Relaxed crystal structures

Na2MgAlF7 (Imma), relaxed in r2SCAN:
{"group": "Imma", "cell": {"a": 7.027, "b": 9.976, "c": 7.296}, "sites": [["Na", "4a", 0, 0, 0], ["Na", "4c", 0.25, 0.25, 0.25], ["Mg", "4d", 0.25, 0.25, 0.75], ["Al", "4b", 0, 0, 0.5], ["F", "4e", 0, 0.25, 0.8639], ["F", "8h", 0, 0.0863, 0.278], ["F", "16j", 0.1858, 0.1126, 0.5687]]}

Na2BeF4 (Fd-3m), relaxed in r2SCAN:
{"group": "Fd-3m", "origin": 2, "cell": {"a": 8.448}, "sites": [["Be", "8a", 0.125, 0.125, 0.125], ["Na", "16d", 0.5, 0.5, 0.5], ["F", "32e", 0.233, 0.233, 0.233]]}

Na2SnF6 (P-31m), relaxed in r2SCAN:
{"group": "P-31m", "cell": {"a": 5.429, "c": 4.743}, "sites": [["Sn", "1a", 0, 0, 0], ["Na", "2d", "1/3", "2/3", 0.5], ["F", "6k", 0.2988, 0, 0.2388]]}
